Relaxed crystal structures

Cs2SnI6 (Fm-3m), relaxed in PBE:
{"group": "Fm-3m", "cell": {"a": 12.043}, "sites": [["Cs", "8c", 0.25, 0.25, 0.25], ["Sn", "4a", 0, 0, 0], ["I", "24e", 0.2417, 0, 0]]}

Cs2PbBr6 (Fm-3m), relaxed in PBE:
{"group": "Fm-3m", "cell": {"a": 11.336}, "sites": [["Cs", "8c", 0.25, 0.25, 0.25], ["Pb", "4a", 0, 0, 0], ["Br", "24e", 0.2429, 0, 0]]}

Cs2PdBr6 (Fm-3m), relaxed in PBE:
{"group": "Fm-3m", "cell": {"a": 11.021}, "sites": [["Cs", "8c", 0.25, 0.25, 0.25], ["Pd", "4a", 0, 0, 0], ["Br", "24e", 0.2279, 0, 0]]}

Cs2NiBr6 (Fm-3m), relaxed in PBE:
{"group": "Fm-3m", "cell": {"a": 10.918}, "sites": [["Cs", "8c", 0.25, 0.25, 0.25], ["Ni", "4a", 0, 0, 0], ["Br", "24e", 0.2218, 0, 0]]}

Cs2TiI6 (Fm-3m), relaxed in PBE:
{"group": "Fm-3m", "cell": {"a": 11.834}, "sites": [["Cs", "8c", 0.25, 0.25, 0.25], ["Ti", "4a", 0, 0, 0], ["I", "24e", 0.2347, 0, 0]]}

Rb2PbBr6 (Fm-3m), relaxed in PBE:
{"group": "Fm-3m", "cell": {"a": 11.112}, "sites": [["Rb", "8c", 0.25, 0.25, 0.25], ["Pb", "4a", 0, 0, 0], ["Br", "24e", 0.2471, 0, 0]]}

Cs2GeBr6 (Fm-3m), relaxed in PBE:
{"group": "Fm-3m", "cell": {"a": 11.095}, "sites": [["Cs", "8c", 0.25, 0.25, 0.25], ["Ge", "4a", 0, 0, 0], ["Br", "24e", 0.2279, 0, 0]]}
